Relaxed structures: BeNi on amorphous HfO2

The learned potential PET-MAD made the oxide and the electrode by melting and quenching. DFT then relaxed the atoms toward forces of 0.1 eV/Å.

A periodic stack of oxide and electrode (Be64Hf42Ni63O84), relaxed in r2SCAN:
253
Lattice="10.5 0 0 0 10.5 0 0 0 25.938" pbc="T T T"
Hf 5.13 4.704 0.034
Hf 3.284 7.518 0.346
O 1.204 1.78 0.376
Hf 7.088 7.341 0.354
O 8.919 6.223 0.706
O 9.097 3.232 0.856
O 1.404 6.795 0.92
O 6.918 10.448 0.909
O 5.232 8.085 1.077
O 4.153 3.229 1.198
O 0.457 9.797 1.314
Hf 7.409 2.021 1.352
O 6.454 5.622 1.501
O 3.844 5.801 1.458
O 2.929 9.115 1.559
Hf 4.814 10.122 1.67
Hf 8.982 9.695 1.776
Hf 8.761 4.852 2.115
O 7.826 8.095 2.358
O 3.094 1.017 2.484
O 8.655 0.973 2.642
O 5.707 1.365 2.692
Hf 1.761 5.943 2.739
O 7.443 3.401 2.751
O 0.111 4.617 2.874
Hf 1.638 10.213 2.949
Hf 5.179 5.973 3.092
Hf 4.042 2.68 3.19
O 2.483 4.003 3.429
O 4.772 9.503 3.607
O 3.407 6.805 3.677
O 10.023 9.477 3.69
O 7.954 5.65 3.859
O 0.708 7.093 3.889
O 0.723 1.324 3.982
O 5.336 4.217 4
Hf 7.722 7.73 4.324
Hf 0.762 3.315 4.455
O 5.821 7.254 4.548
O 7.571 9.763 4.622
Hf 9.127 0.782 4.658
O 9.279 2.901 4.712
O 2.184 9.216 4.699
Hf 5.795 0.34 4.782
Hf 7.35 3.709 4.797
O 4.306 1.775 5.05
Hf 3.956 8.213 5.154
O 7.208 1.748 5.25
Hf 0.363 8.402 5.39
O 9.03 7.451 5.828
O 0.315 4.716 5.904
O 2.277 3.164 5.997
O 5.08 9.604 6.13
O 10.06 10.242 6.223
Be 3.548 2.294 6.271
O 3.655 6.49 6.33
O 7.709 4.794 6.487
O 0.939 6.964 6.755
Hf 2.166 5.133 6.909
Hf 9.475 5.758 6.974
Be 10.248 10.395 7.748
Be 4.104 6.848 7.779
Ni 2.157 2.369 7.929
Be 7.172 4.484 7.941
Ni 4.547 9.447 7.91
Be 1.018 7.132 8.336
Ni 2.438 0.045 8.459
Be 4.093 3.225 8.538
Ni 6.36 2.526 8.579
Be 4.521 1.128 8.832
Be 0.169 3.06 8.759
Be 2.803 8.39 8.764
Ni 5.171 5.146 8.989
Be 8.511 1.244 9.058
Ni 8.66 3.468 9.222
Be 7.076 8.393 9.152
Ni 0.754 9.059 9.228
Ni 6.515 0.054 9.284
Ni 0.005 5.229 9.258
Ni 2.72 6.03 9.282
Be 1.94 4.053 9.368
Ni 0.337 1.056 9.498
Be 9.571 7.525 9.511
Ni 8.142 5.84 9.583
Ni 4.82 7.87 9.603
Ni 9.001 9.725 9.76
Be 3.916 9.837 10.019
Ni 2.786 1.832 10.09
Be 6.758 4.163 10.167
Be 3.752 4.318 10.33
Be 6.293 6.556 10.257
Be 7.097 1.916 10.54
Ni 5.083 2.825 10.53
Be 1.002 6.569 10.536
Be 1.815 10.38 10.621
Be 4.221 6.297 10.797
Ni 2.588 7.927 10.867
Ni 0.687 3.411 10.973
Ni 9.217 1.959 11.096
Be 9.13 4.326 11.136
Ni 7.816 7.994 11.065
Be 5.943 9.145 11.077
Ni 5.168 0.636 11.151
Be 0.17 8.46 11.191
Ni 7.644 0.049 11.623
Be 10.12 0.039 11.587
Ni 2.398 5.184 11.643
Ni 9.59 6.562 11.562
Be 7.379 5.612 11.746
Be 3.03 2.957 11.837
Ni 5.17 4.748 12.037
Be 3.945 8.918 12.145
Ni 1.195 1.483 12.167
Be 3.281 0.649 12.283
Ni 7.224 3.281 12.277
Ni 5.671 7.243 12.265
Be 0.357 5.183 12.407
Ni 1.7 9.448 12.502
Be 3.608 6.509 12.75
Be 1.386 7.226 12.669
Ni 4.914 2.251 12.834
Be 9.845 3.002 12.875
Ni 9.398 8.902 12.912
Be 7.121 8.956 12.989
Be 1.505 3.574 13.17
Be 8.061 7.029 13.152
Ni 8.743 4.902 13.298
Ni 5.226 10.082 13.352
Ni 8.902 1.019 13.451
Be 3.648 4.182 13.519
Be 6.708 1.346 13.591
Be 0.49 0.171 13.708
Be 6.558 5.482 13.761
Ni 2.879 2.157 13.967
Ni 2.009 5.611 14.079
Ni 10.166 6.851 14.115
Ni 3.319 8.055 14.156
Be 8.07 3.073 14.329
Be 0.073 4.601 14.433
Be 1.072 8.746 14.415
Ni 6.017 7.854 14.55
Ni 2.803 10.388 14.46
Ni 0.463 2.064 14.564
Ni 5.808 3.587 14.573
Ni 4.551 5.848 14.569
Be 9.496 9.784 14.824
Ni 7.264 10.061 14.878
Be 8.347 8.018 14.977
Ni 4.902 1.205 15.198
Be 8.612 5.632 15.294
Be 4.704 9.385 15.429
Be 1.861 7.114 15.533
Be 3.824 3.347 15.574
Ni 1.696 3.7 15.571
Be 9.309 1.172 15.788
Ni 7.265 1.816 15.87
Ni 9.524 3.466 15.914
Be 6.374 6.201 15.884
Ni 0.663 10.473 16.015
Be 2.53 1.491 16.101
Be 10.399 8.052 16.154
Ni 0.153 5.773 16.256
Be 2.83 5.327 16.361
Ni 2.426 9.013 16.384
Ni 7.268 4.232 16.491
Be 6.903 8.291 16.472
Ni 4.059 7.176 16.575
Be 5.507 2.691 16.72
Ni 4.895 4.775 16.811
Ni 8.786 9.516 16.76
Be 6.462 10.443 16.844
Ni 8.563 6.992 17.027
Ni 4.255 0.026 17.179
Ni 0.671 2.054 17.201
Be 0.765 4.15 17.416
Be 9.036 4.954 17.415
Be 8.602 2.526 17.533
Ni 1.646 6.995 17.628
Be 5.23 8.663 17.596
Ni 2.871 3.428 17.661
Be 0.781 9.2 17.844
Ni 6.258 6.548 17.928
Ni 2.198 0.468 18.111
Be 3.146 8.703 18.317
Be 6.274 4.163 18.359
Ni 7.196 8.809 18.513
O 8.837 1.924 18.892
Hf 3.671 6.184 19.092
O 0.141 9.146 19.249
O 1.443 5.931 19.525
Hf 10.488 0.664 19.615
O 4.978 1.387 19.649
O 3.314 4.069 19.629
Hf 7.081 1.325 19.744
O 6.443 3.512 19.745
Hf 10.133 7.198 19.663
O 5.531 6.034 19.785
O 3.541 8.229 19.761
O 8.271 7.967 20.043
O 2.305 0.82 20.122
O 6.229 9.835 20.09
Hf 1.359 3.999 20.358
O 8.586 0.144 20.541
Hf 4.123 10.095 20.472
O 9.042 5.54 20.608
Hf 4.493 2.9 20.854
O 0.141 2.381 20.987
Hf 6.992 5.235 20.961
Hf 7.347 8.91 21.495
O 0.296 0.012 21.645
O 0.35 7.4 21.572
O 7.22 1.928 21.722
O 2.668 3.171 21.902
O 4.208 1.168 22.085
O 5.478 4.122 22.131
O 0.94 4.816 22.139
O 6.68 6.971 22.085
Hf 1.88 1.125 22.181
O 2.799 9.664 22.194
Hf 9.19 1.229 22.285
O 5.32 9.111 22.348
O 3.425 6.618 22.393
Hf 9.631 5.622 22.641
O 7.9 4.508 22.695
Hf 1.83 7.946 22.778
O 8.373 9.966 22.997
Hf 6.65 2.981 23.547
Hf 2.658 4.81 23.466
Hf 5.185 7.212 23.481
O 0.268 1.447 23.708
O 9.168 7.199 23.686
Hf 4.404 10.365 23.782
O 6.174 0.935 24.047
O 8.549 2.352 23.951
O 1.427 6.401 24.088
O 2.555 0.78 24.19
O 4.295 3.437 24.43
O 3.705 8.483 24.476
O 0.88 8.788 24.505
O 9.929 4.887 24.59
O 6.383 8.613 24.679
O 1.74 3.64 24.793
O 3.885 5.938 24.841
Hf 7.593 10.192 24.824
O 6.337 6.063 24.867
Hf 10.201 3.015 25.123
Hf 0.651 0.095 25.336
Hf 10.286 6.98 25.279
Hf 3.09 2.237 25.691
O 6.59 3.196 25.706
O 9.212 0.616 25.82
O 4.315 0.559 25.867
O 8.752 8.613 25.892

A periodic stack of oxide and electrode (Be64Hf42Ni63O84), relaxed in r2SCAN:
253
Lattice="10.5 0 0 0 10.5 0 0 0 26.2667" pbc="T T T"
O 5.38 6.706 0.035
Hf 2.09 5.521 0.196
Hf 7.242 7.772 0.151
Hf 0.027 8.342 0.248
Hf 4.648 0.312 0.326
Hf 1.087 1.673 0.344
Hf 5.871 4.668 0.345
O 7.851 5.801 0.338
Hf 7.582 1.669 0.801
O 9.642 1.816 1.028
O 1.083 10.092 1.048
O 1.784 7.65 1.117
O 5.636 2.755 1.22
O 8.903 9.264 1.198
O 9.754 4.564 1.566
O 6.344 0.279 1.668
O 3.987 9.624 1.954
O 2.109 5.24 2.127
O 7.087 7.554 2.137
O 9.836 7.087 2.241
O 1.391 2.233 2.263
O 6.211 4.925 2.38
Hf 8.087 5.681 2.464
Hf 2.165 9.111 2.506
O 7.819 2.701 2.585
Hf 9.854 2.897 2.842
O 4.223 1.482 3.049
Hf 8.553 8.605 3.037
Hf 5.774 3.053 3.267
Hf 0.678 5.803 3.282
Hf 5.462 10.374 3.543
Hf 2.518 2.166 3.924
O 9.206 4.687 3.881
O 1.452 7.625 3.904
O 1.626 0.142 3.961
O 1.082 3.783 4.147
O 7.208 9.516 4.245
O 8.179 6.872 4.253
O 6.367 1.508 4.528
O 9.476 1.754 4.478
O 4.126 3.457 4.522
O 9.821 9.143 4.673
O 4.305 9.295 4.723
O 6.802 4.172 5.186
Hf 0.162 0.467 5.418
O 4.574 6.137 5.408
O 0.29 5.793 5.502
Hf 8.451 5.519 5.719
Hf 0.596 7.794 5.848
O 1.581 1.938 5.855
Hf 7.675 2.23 5.984
Hf 4.381 7.902 6.137
Hf 8.066 8.932 6.102
Hf 0.831 3.915 6.225
Hf 4.796 4.408 6.219
O 9.226 3.644 6.314
O 6.472 7.789 6.294
O 8.535 0.428 6.424
O 2.413 7.719 6.523
O 9.183 7.33 6.643
O 2.757 4.346 6.663
O 0.426 9.6 6.924
O 5.867 2.575 7.088
Be 6.452 7.392 7.766
Ni 1.577 1.967 7.856
Ni 7.532 0.019 8.071
Ni 8.879 3.867 8.241
Be 2.67 4.151 8.209
Be 5.753 1.502 8.306
Be 6.574 3.46 8.267
Ni 2.529 7.319 8.328
Be 0.511 9.991 8.387
Ni 6.139 5.552 8.79
Be 5.322 9.802 8.849
Be 3.994 5.818 8.936
Be 8.149 6.28 8.902
Ni 4.739 7.823 8.917
Be 0.491 3.656 9.052
Be 8.074 1.948 9.203
Ni 4.575 3.711 9.214
Ni 7.211 8.3 9.515
Be 1.868 0.739 9.621
Ni 10.369 1.52 9.61
Be 2.963 9.204 9.566
Ni 4.06 1.012 9.68
Ni 1.626 5.452 9.665
Be 8.966 10.274 9.716
Be 1.015 7.555 9.756
Be 7.615 4.313 9.893
Ni 2.35 2.873 9.95
Ni 9.709 5.373 10.063
Ni 6.691 0.043 10.265
Ni 6.233 2.431 10.341
Be 9.227 7.726 10.405
Be 9.357 3.244 10.511
Ni 0.658 9.563 10.477
Ni 3.158 7.07 10.607
Be 3.434 4.737 10.698
Be 5.383 6.811 10.735
Ni 7.446 6.182 11.044
Ni 4.644 9.053 11.104
Be 4.207 2.743 11.234
Be 5.829 4.489 11.161
Be 2.895 0.075 11.278
Ni 8.32 1.464 11.32
Be 0.73 4.245 11.283
Be 5.037 0.649 11.611
Be 10.176 0.621 11.631
Be 1.431 1.912 11.595
Ni 0.367 6.803 11.641
Be 6.807 8.523 11.599
Ni 8.647 9.504 11.586
Be 2.031 8.519 11.901
Ni 7.76 3.736 11.954
Be 2.205 5.854 12.084
Be 9.327 5.115 12.3
Ni 2.466 3.704 12.374
Ni 4.455 5.551 12.468
Be 7.054 0.186 12.608
Ni 8.723 7.295 12.644
Be 10.436 8.865 12.647
Ni 10.081 2.715 12.676
Ni 1.371 0.086 12.799
Ni 6.006 2.258 12.758
Be 6.209 6.928 12.842
Ni 3.417 1.556 12.931
Ni 3.525 7.559 13.087
Be 3.567 9.78 13.078
Be 4.428 3.574 13.344
Be 8.073 2.071 13.406
Ni 5.705 9.03 13.439
Ni 0.663 4.853 13.481
Ni 9.356 0.252 13.613
Ni 6.565 4.957 13.557
Be 1.209 6.963 13.747
Be 5.173 0.588 13.758
Be 7.994 9.072 13.767
Be 1.172 1.884 13.913
Be 2.876 5.429 14.065
Ni 1.808 8.922 14.306
Ni 8.719 3.968 14.391
Be 9.454 6.03 14.445
Ni 7.567 7.145 14.68
Ni 9.987 8.107 14.654
Be 2.798 0.594 14.822
Ni 2.526 3.332 14.78
Ni 5.217 6.84 14.809
Be 4.006 8.63 14.827
Ni 7.078 0.667 14.899
Be 6.604 3.096 14.885
Ni 4.636 2.158 15.104
Be 9.265 1.771 15.168
Be 0.311 3.478 15.18
Ni 4.679 4.615 15.154
Ni 0.538 0.123 15.325
Ni 2.762 7.106 15.517
Be 6.322 8.779 15.473
Ni 4.796 10.319 15.649
Be 7.122 5.192 15.74
Ni 0.686 5.896 15.758
Ni 8.502 9.344 15.945
Be 2.799 5.045 16.196
Be 1.695 1.886 16.261
Be 2.633 9.407 16.285
Be 9.463 4.539 16.503
Be 6.012 1.562 16.715
Ni 7.928 2.959 16.658
Ni 9.012 6.718 16.701
Be 3.507 3.067 16.753
Be 4.679 6.097 16.823
Ni 0.586 8.364 16.82
Be 8.163 0.826 16.91
Ni 5.726 3.746 16.988
Ni 6.661 7.216 16.989
Ni 4.452 8.269 16.977
Ni 10.19 1.957 17.074
Ni 1.296 3.889 17.121
Ni 3.596 0.971 17.169
Be 9.986 10.242 17.189
Ni 6.457 9.845 17.261
Ni 1.486 0.145 17.609
Ni 2.262 6.568 17.69
Be 7.667 5.024 17.869
Be 0.123 5.685 17.917
Be 8.308 8.576 17.868
Ni 3.717 4.682 18.094
Be 2.499 8.729 18.298
Be 2.044 2.24 18.453
Ni 9.566 3.666 18.487
Be 4.174 6.96 18.719
O 6.983 5.176 19.286
O 0.768 6.146 19.257
Hf 0.072 8.112 19.452
O 8.446 8.566 19.458
Hf 6.838 7.183 19.602
O 2.068 8.647 19.83
O 2.333 2.162 20.005
O 4.851 7.229 20.06
Hf 1.84 0.153 20.245
O 7.221 1.435 20.254
Hf 7.419 3.476 20.317
O 10.35 10.009 20.34
O 9.337 4.119 20.393
O 5.084 3.002 20.669
O 6.34 9.513 20.855
Hf 8.385 10.296 20.95
O 3.85 10.363 20.885
Hf 0.399 5.22 21.056
O 2.568 5.27 21.102
Hf 5.428 1.092 21.34
O 10.044 7.144 21.275
Hf 3.17 3.338 21.459
O 7.226 6.65 21.509
Hf 4.606 8.585 21.549
O 9.214 1.306 22.031
O 1.048 3.378 21.986
O 1.507 0.489 22.28
O 7.238 3.789 22.315
O 2.846 8.343 22.723
O 8.576 9.11 22.656
O 6.789 0.905 22.838
O 4.057 1.925 22.809
O 4.778 6.667 22.898
Hf 0.164 1.981 23.039
O 0.752 6.005 23.034
Hf 2.743 6.148 23.003
Hf 6.735 5.758 23.128
O 5.309 9.317 23.285
O 3.211 4.232 23.417
Hf 9.719 7.406 23.378
O 8.659 5.758 23.927
Hf 2.034 9.858 23.886
Hf 7.394 2.536 24.032
Hf 7.21 9.75 24.043
O 9.388 3.121 24.187
O 6.694 7.467 24.312
O 5.872 4.124 24.448
O 0.643 8.613 24.445
O 0.904 0.951 24.7
Hf 4.097 2.908 24.704
Hf 4.648 7.882 24.761
O 2.96 6.678 24.962
O 8.028 0.797 25.133
O 5.617 1.578 25.195
O 8.808 8.298 25.178
O 3.495 9.601 25.284
Hf 9.514 4.613 25.694
O 0.166 6.306 25.81
O 6 9.324 25.812
O 0.989 3.761 25.939
O 7.669 3.42 26
O 3.142 1.666 26.105
O 3.855 4.392 26.172

A periodic stack of oxide and electrode (Be64Hf42Ni63O84), relaxed in r2SCAN:
253
Lattice="10.5 0 0 0 10.5 0 0 0 26.0086" pbc="T T T"
O 7.091 1.134 0.047
O 9.925 0.512 0.062
O 6.449 5.23 0.061
O 1.754 6.43 0.057
Hf 3.221 2.138 0.227
O 4.302 3.914 0.246
Hf 6.525 3.159 0.731
O 8.527 3.74 0.673
O 4.472 8.916 0.901
Hf 5.649 0.052 1.008
O 10.088 5.736 0.98
Hf 6.017 7.196 1.012
O 1.862 8.838 1.101
O 4.065 6.486 1.228
O 7.205 9.171 1.186
Hf 0.064 3.848 1.504
O 9.883 8.437 1.647
O 2.553 0.721 1.659
O 4.974 1.984 1.654
O 2.239 3.348 1.722
Hf 0.326 10.294 1.732
Hf 0.903 7.099 1.798
O 7.81 6.429 1.878
O 5.821 4.507 2.295
Hf 3.858 4.819 2.282
O 0.113 1.88 2.355
O 7.228 2.502 2.717
O 8.974 10.436 2.797
O 1.138 5.248 2.933
O 5.989 7.746 2.951
Hf 8.158 8.392 3.019
Hf 3.317 9.469 2.952
O 5.301 10.418 2.973
O 2.244 7.649 3.312
Hf 2.143 1.929 3.367
Hf 7.486 4.841 3.386
O 9.35 3.922 3.478
O 1.287 10.216 3.635
Hf 8.863 1.697 3.732
Hf 5.421 1.828 3.825
O 3.765 3.301 3.81
O 4.342 5.895 4.081
O 3.504 0.749 4.281
O 9.723 8.075 4.371
O 7.666 6.523 4.49
O 7.205 9.128 4.714
O 0.956 2.624 4.763
Hf 0.61 4.513 4.765
O 4.008 8.699 4.803
O 7.064 1.359 4.9
O 6.304 4.159 4.886
Hf 5.753 7.598 4.957
Hf 2.728 7.092 5.224
O 9.414 0.7 5.38
Hf 0.332 9.676 5.504
O 2.336 5.089 5.586
Hf 4.419 4.403 5.677
O 4.617 2.328 5.929
O 9.904 5.389 6.03
Hf 8.833 7.15 6.129
O 1.263 7.987 6.089
Hf 7.58 10.413 6.259
O 4.416 6.599 6.435
O 1.692 0.292 6.549
Hf 3.739 0.633 6.557
Ni 7.035 4.445 6.692
O 6.906 7.577 6.69
O 9.198 9.09 6.712
O 5.533 10.18 6.791
Be 9.278 4.449 7.145
Ni 5.353 2.715 7.756
Be 4.574 6.573 7.982
Be 1.531 0.819 8.066
Be 6.935 6.912 8.064
Ni 10.015 2.43 8.184
Be 7.62 3.122 8.182
Be 5.478 10.495 8.342
Ni 8.718 9.796 8.527
Ni 5.799 4.895 8.662
Ni 8.27 5.345 8.747
Ni 3.665 1.305 8.963
Be 10.243 4.275 9.143
Be 8.651 1.261 9.235
Be 3.88 3.646 9.214
Be 0.169 8.662 9.34
Be 1.863 5.04 9.423
Ni 1.738 2.758 9.511
Be 2.183 7.523 9.539
Ni 8.639 7.587 9.495
Ni 2.43 9.709 9.467
Ni 0.149 6.414 9.712
Be 4.317 8.224 9.728
Be 6.878 9.056 9.656
Ni 0.255 0.384 9.789
Be 5.964 3.058 9.759
Ni 3.857 5.805 9.754
Ni 6.566 0.928 9.893
Ni 6.096 6.928 9.985
Ni 8.354 3.309 10.17
Be 10.314 2.367 10.409
Be 4.411 10.433 10.532
Be 6.993 4.923 10.559
Be 9.178 9.62 10.63
Ni 4.361 2.248 11.066
Be 2.757 4.095 11.129
Ni 0.419 4.377 11.105
Ni 2.237 0.891 11.227
Ni 8.846 5.669 11.217
Ni 2.11 6.325 11.259
Be 7.736 7.891 11.348
Ni 8.684 1.161 11.404
Be 9.811 7.693 11.394
Ni 0.914 9.073 11.384
Ni 5.166 4.554 11.518
Be 4.314 6.93 11.53
Ni 3.204 8.829 11.545
Ni 5.645 8.733 11.611
Be 6.78 2.842 11.67
Be 7.287 10.049 11.69
Be 5.785 0.931 11.984
Be 0.143 0.45 12.203
Be 9.056 3.14 12.185
Be 6.501 6.318 12.185
Be 0.975 2.706 12.283
Be 0.321 6.163 12.441
Be 3.62 5.314 12.84
Be 3.238 2.793 12.868
Ni 8.935 9.473 12.866
Ni 3.949 0.449 12.962
Ni 7.486 4.574 13.043
Be 7.569 1.475 13.205
Ni 1.755 4.733 13.235
Ni 8.857 6.912 13.315
Ni 2.321 7.336 13.341
Be 6.998 8.245 13.251
Ni 5.482 2.601 13.446
Be 0.178 8.183 13.444
Be 4.352 8.899 13.38
Be 2.136 9.533 13.438
Ni 9.942 4.444 13.478
Ni 1.744 1.165 13.606
Ni 4.938 6.897 13.604
Ni 9.825 1.82 13.839
Ni 6.352 10.177 13.764
Be 5.488 4.734 13.925
Be 1.411 3.063 14.407
Be 7.004 6.5 14.433
Be 0.692 6.164 14.638
Ni 0.091 10.039 14.621
Be 3.739 1.788 14.783
Ni 7.815 2.876 14.788
Ni 3.537 3.91 14.75
Be 8.338 0.266 14.919
Be 3.172 6.059 14.923
Be 8.971 5.51 15.004
Be 5.774 8.305 15.135
Ni 8.011 8.584 15.128
Be 4.603 10.232 15.076
Be 6.245 1.432 15.161
Be 1.417 8.368 15.184
Ni 3.525 8.205 15.283
Be 9.878 3.554 15.358
Be 0.686 1.423 15.518
Be 7.07 4.699 15.542
Ni 2.537 0.088 15.615
Ni 5.379 6.036 15.81
Ni 9.994 7.591 15.764
Ni 5.494 3.405 15.923
Be 1.69 4.547 15.919
Ni 6.517 10.084 16.302
Ni 9.219 1.701 16.369
Ni 2.344 2.433 16.563
Ni 7.904 6.415 16.585
Ni 1.805 6.675 16.618
Be 9.895 9.594 16.621
Ni 4.637 1.172 16.73
Ni 10.302 5.366 16.793
Ni 3.644 4.993 16.909
Ni 8.495 3.928 17.035
Ni 4.206 9.408 17.142
Be 0.301 3.109 17.195
Be 3.892 7.147 17.163
Ni 6.005 7.862 17.156
Ni 1.705 9.032 17.165
Ni 6.966 1.944 17.268
Be 8.247 0.223 17.506
Ni 0.568 0.756 17.505
Be 4.153 3.071 17.529
Be 6.179 4.905 17.535
Ni 8.204 8.588 17.635
Be 2.768 0.523 17.927
Be 0.032 7.622 17.86
Ni 1.728 4.441 18.116
Be 5.967 0.07 18.274
Be 9.241 2.065 18.566
O 6.59 4.983 19.02
Hf 8.376 6.228 19.334
O 10.278 7.184 19.298
O 2.969 1.033 19.394
O 7.614 8.08 19.496
Hf 1.333 2.247 19.589
O 5.666 10.278 19.762
O 1.874 4.174 20.049
O 9.796 2.068 20.08
Hf 1.078 6.098 20.456
O 4.59 3.044 20.614
O 9.714 5.253 20.743
Hf 4.401 0.994 20.786
Hf 6.106 4.403 20.84
O 3.077 6.361 20.992
Hf 7.052 9.261 20.956
O 8.942 10.143 21.119
O 7.397 5.912 21.252
O 3.189 9.89 21.536
O 7.557 3.308 21.62
O 2.288 2.119 21.69
Hf 8.682 1.571 21.775
O 1.053 7.896 21.802
O 6.718 0.75 21.916
Hf 3.022 4.038 21.864
O 5.426 8.223 22.08
Hf 3.233 7.931 22.207
O 4.89 4.9 22.439
O 1.248 5.013 22.382
O 8.172 8.185 22.439
Hf 8.809 4.838 22.473
Hf 10.068 9.057 22.498
O 0.457 0.429 22.903
O 4.432 1.3 22.877
O 9.676 2.99 23.003
Hf 2.579 0.498 23.176
Hf 6.65 7.55 23.587
O 7.259 5.551 23.776
O 2.773 6.697 23.83
O 8.485 0.87 23.854
Hf 6.173 1.09 23.967
O 3.05 3.977 24.014
O 2.914 9.193 24.061
O 9.816 5.591 24.162
Hf 1.379 5.218 24.362
O 9.845 8.862 24.418
O 6.561 9.578 24.405
Hf 10.369 1.747 24.493
Hf 5.068 4.8 24.482
O 6.167 3.074 24.564
O 1.885 1.42 24.864
O 5.07 7.03 24.889
O 4.546 0.856 25.395
O 7.726 7.559 25.428
Hf 8.364 9.694 25.441
O 0.542 3.505 25.534
Hf 3.164 7.842 25.593
Hf 8.46 5.687 25.759
